Relaxed structures: P-6m2 TaN(11-20) on I-42d AgInS2(103)

4 cells of TaN(11-20) on 1 of AgInS2(103), with [0001] along [010]; the film is strained by +2.9% and +2.0% in the plane and −0.8% along its normal. The learned potential PET-MAD placed the film on the substrate, for up to three pairs of terminations. DFT then relaxed up to 6 Å on each side of the interface, with the rest of the substrate held and the rest of the film rigid, and the same atoms of each slab alone.

The interface (14 Ag, 14 In, 32 N, 28 S and 32 Ta atoms), relaxed in r2SCAN+rVV10:
120
Lattice="5.8769 0 0 -2.9384 10.4511 0 0 0 46.08" pbc="T T F"
S 4.721 3.719 6.772
S 1.547 10.015 7.268
Ag 3.026 5.101 7.625
Ag 3.476 1.804 7.832
In 0.421 8.437 8.577
In -0.067 4.017 8.897
S 1.297 6.155 8.859
S 1.451 2.081 9.373
Ag 5.552 0.11 9.481
S -1.445 8.672 10.146
Ag 3.158 6.532 10.666
S 4.449 4.409 10.959
In 2.888 2.525 11.337
S 4.377 0.564 11.713
In 0 9.047 12.146
S 1.469 7.104 12.573
Ag 0 5.061 12.935
S 1.529 3.067 13.33
Ag 0 1.074 13.724
S -1.469 9.482 14.087
In 2.938 7.539 14.514
S -1.529 5.546 14.908
In 2.938 3.553 15.303
S 4.408 1.61 15.73
Ag 0 10.018 16.092
S 1.529 8.024 16.487
Ag 0 6.031 16.881
S 1.469 3.987 17.243
In 0 2.045 17.67
S 1.409 0.052 18.065
In 2.938 8.51 18.46
S -1.469 6.567 18.887
Ag 2.938 4.523 19.249
S 4.468 2.53 19.643
Ag 2.938 0.537 20.038
S 1.469 8.944 20.4
In 0 7.002 20.827
S 1.409 5.009 21.222
In 0 3.016 21.616
S 1.469 1.073 22.043
Ag 2.938 9.48 22.406
S -1.409 7.487 22.8
Ag 2.937 5.484 23.238
S 4.407 3.417 23.566
In 3.053 1.411 23.888
S 1.425 9.835 24.35
In -0.051 7.935 24.895
S 1.13 5.812 25.061
S 1.38 1.817 25.576
Ag -0.858 4.541 25.855
Ag 2.951 10.273 26.304
In 2.806 5.699 26.964
S -0.73 8.977 27.245
S -0.662 2.883 27.69
S 2.163 8.121 27.671
In 2.306 2.035 27.794
Ta 3.636 3.998 29.345
Ta -2.27 9.26 29.27
Ta 0.72 9.269 29.272
N 2.133 0.411 29.413
Ta 0.683 4.019 29.369
N 5.091 0.295 29.458
N 2.148 5.529 29.476
N -0.755 5.566 29.48
Ta 0.672 1.292 30.721
Ta 3.631 1.316 30.717
Ta 0.687 6.518 30.701
Ta 3.635 6.511 30.698
N -0.78 8.297 30.663
N 2.161 8.264 30.711
N -0.786 3.038 30.753
N 2.155 3.052 30.757
N 5.093 0.449 32.197
N 2.154 0.452 32.19
Ta 0.688 3.925 32.205
Ta 3.627 3.925 32.202
N -0.779 5.689 32.199
N 2.158 5.684 32.201
Ta -2.25 9.148 32.175
Ta 0.69 9.15 32.177
Ta 0.687 1.313 33.632
Ta 3.625 1.313 33.63
N -0.781 3.056 33.645
N 2.158 3.056 33.645
Ta 0.691 6.547 33.626
Ta 3.626 6.545 33.625
N -0.781 8.285 33.627
N 2.16 8.287 33.63
N 2.156 0.438 35.078
N 5.094 0.438 35.078
Ta 0.689 3.938 35.086
Ta 3.628 3.938 35.086
N -0.783 5.664 35.078
N 2.156 5.664 35.078
Ta -2.249 9.163 35.086
Ta 0.689 9.163 35.086
Ta 0.69 1.321 36.524
Ta 3.629 1.321 36.524
N -0.781 3.069 36.503
N 2.158 3.069 36.503
Ta 0.69 6.546 36.524
Ta 3.629 6.546 36.524
N -0.781 8.295 36.503
N 2.158 8.295 36.503
N 2.158 0.444 38.019
N 5.096 0.444 38.019
Ta 0.692 3.933 38.031
Ta 3.63 3.933 38.031
N -0.781 5.669 38.019
N 2.158 5.669 38.019
Ta -2.247 9.159 38.031
Ta 0.692 9.159 38.031
Ta 0.69 1.494 39.306
Ta 3.628 1.494 39.306
N -0.777 2.959 39.282
N 2.161 2.959 39.282
Ta 0.69 6.719 39.306
Ta 3.628 6.719 39.306
N -0.777 8.185 39.282
N 2.161 8.185 39.282

The strained slab of P-6m2 TaN(11-20) alone (32 N and 32 Ta atoms), relaxed in r2SCAN+rVV10:
64
Lattice="5.8769 0 0 -2.9384 10.4511 0 0 0 23.04" pbc="T T F"
N 2.141 0.258 6.633
N 5.079 0.258 6.633
Ta 0.674 4.032 6.576
Ta 3.612 4.032 6.576
N -0.797 5.483 6.633
N 2.141 5.483 6.633
Ta -2.265 9.258 6.576
Ta 0.674 9.258 6.576
Ta 0.672 1.278 7.873
Ta 3.61 1.278 7.873
N -0.796 2.999 7.878
N 2.142 2.999 7.878
Ta 0.672 6.504 7.873
Ta 3.61 6.504 7.873
N -0.796 8.225 7.878
N 2.142 8.225 7.878
N 2.142 0.423 9.369
N 5.081 0.423 9.369
Ta 0.673 3.893 9.364
Ta 3.611 3.893 9.364
N -0.796 5.649 9.369
N 2.142 5.649 9.369
Ta -2.266 9.119 9.364
Ta 0.673 9.119 9.364
Ta 0.673 1.287 10.796
Ta 3.611 1.287 10.796
N -0.796 3.024 10.809
N 2.142 3.024 10.809
Ta 0.673 6.513 10.796
Ta 3.611 6.513 10.796
N -0.796 8.249 10.809
N 2.142 8.249 10.809
N 2.14 0.405 12.247
N 5.079 0.405 12.247
N -0.798 5.63 12.247
N 2.14 5.63 12.247
Ta 0.674 3.904 12.254
Ta 3.612 3.904 12.254
Ta -2.265 9.13 12.254
Ta 0.674 9.13 12.254
Ta 0.675 1.287 13.692
Ta 3.613 1.287 13.692
N -0.796 3.036 13.671
N 2.142 3.036 13.671
Ta 0.675 6.513 13.692
Ta 3.613 6.513 13.692
N -0.796 8.261 13.671
N 2.142 8.261 13.671
N 2.142 0.41 15.188
N 5.081 0.41 15.188
Ta 0.676 3.9 15.199
Ta 3.615 3.9 15.199
N -0.796 5.636 15.188
N 2.142 5.636 15.188
Ta -2.262 9.125 15.199
Ta 0.676 9.125 15.199
Ta 0.674 1.46 16.474
Ta 3.612 1.46 16.474
N -0.793 2.926 16.45
N 2.146 2.926 16.45
Ta 0.674 6.686 16.474
Ta 3.612 6.686 16.474
N -0.793 8.152 16.45
N 2.146 8.152 16.45

The interface (14 Ag, 14 In, 32 N, 28 S and 32 Ta atoms), relaxed in r2SCAN+rVV10:
120
Lattice="5.8769 0 0 -2.9384 10.4511 0 0 0 48" pbc="T T F"
S 1.687 5.009 7.392
S 1.336 1.138 8.445
In 0.487 3.474 8.633
Ag 2.468 5.723 9.567
S -1.583 7.694 9.55
In -2.632 9.854 9.753
S 4.49 3.738 10.208
Ag 2.836 1.82 10.389
S 1.237 10.121 11.085
In -0.026 7.966 11.421
S 1.448 6.047 11.851
In -0.034 4.077 12.232
S 1.491 2.157 12.613
Ag 0.004 0.099 12.941
S -1.409 8.562 13.414
Ag 2.938 6.568 13.809
S 4.408 4.524 14.171
In 2.938 2.582 14.598
S 4.347 0.589 14.993
In 0 9.047 15.387
S 1.469 7.104 15.814
Ag 0 5.061 16.177
S 1.529 3.067 16.571
Ag 0 1.074 16.966
S -1.469 9.482 17.328
In 2.938 7.539 17.755
S -1.529 5.546 18.15
In 2.938 3.553 18.544
S 4.408 1.61 18.971
Ag 0 10.018 19.334
S 1.529 8.024 19.728
Ag 0 6.031 20.123
S 1.469 3.987 20.485
In 0 2.045 20.912
S 1.409 0.052 21.306
In 2.938 8.51 21.701
S -1.469 6.567 22.128
Ag 2.938 4.523 22.49
S 4.468 2.53 22.885
Ag 2.938 0.537 23.279
S 1.469 8.944 23.642
In 0 7.002 24.069
S 1.428 5.009 24.461
In 0.016 3.036 24.813
S 1.275 0.955 25.188
Ag 2.901 9.232 25.833
S -1.343 7.366 26.097
Ag 2.834 5.536 26.444
S 4.343 3.475 26.675
In 2.92 1.461 26.912
S 1.024 9.789 27.444
In -0.521 8.006 28.452
S 2.05 6.643 28.627
S 2.008 2.391 29.03
Ag -0.716 2.979 29.007
Ag 2.879 9.033 29.029
Ta 0.631 6.394 30.647
Ta 3.584 6.424 30.599
Ta 0.595 1.197 30.691
Ta 3.578 1.222 30.664
N -0.842 4.916 30.767
N -0.812 10.14 30.768
N 2.078 10.162 30.818
N 2.11 4.882 30.879
Ta 0.634 3.945 32.041
Ta 3.563 3.95 32.034
N -0.845 7.414 32.005
N 2.097 7.414 31.992
Ta -2.306 9.147 32.008
Ta 0.611 9.161 32.006
N 2.094 2.186 32.07
N 5.028 2.178 32.076
Ta 0.624 1.311 33.521
Ta 3.563 1.314 33.516
N -0.843 4.792 33.518
N 2.094 4.781 33.535
Ta 0.626 6.54 33.505
Ta 3.564 6.542 33.494
N -0.847 10.001 33.517
N 2.097 10.004 33.522
N -0.847 7.405 34.95
N 2.096 7.409 34.95
Ta -2.314 9.145 34.942
Ta 0.625 9.145 34.943
N 2.095 2.183 34.965
N 5.03 2.183 34.968
Ta 0.624 3.922 34.954
Ta 3.563 3.923 34.952
Ta 0.625 1.304 36.405
Ta 3.564 1.304 36.405
N -0.847 4.803 36.398
N 2.092 4.803 36.398
Ta 0.625 6.529 36.405
Ta 3.564 6.529 36.405
N -0.847 10.029 36.398
N 2.092 10.029 36.398
N 2.094 2.172 37.822
N 5.032 2.172 37.822
Ta 0.626 3.921 37.843
Ta 3.565 3.921 37.843
N -0.845 7.397 37.822
N 2.093 7.397 37.822
Ta -2.312 9.146 37.843
Ta 0.626 9.146 37.843
N -0.845 4.798 39.339
N 2.094 4.798 39.339
N -0.845 10.023 39.339
N 2.094 10.023 39.339
Ta 0.628 1.308 39.35
Ta 3.566 1.308 39.35
Ta 0.628 6.534 39.35
Ta 3.566 6.534 39.35
N 2.097 2.282 40.602
N 5.036 2.282 40.602
Ta 0.626 3.748 40.625
Ta 3.564 3.748 40.625
N -0.841 7.508 40.602
N 2.097 7.508 40.602
Ta -2.313 8.973 40.625
Ta 0.626 8.973 40.625
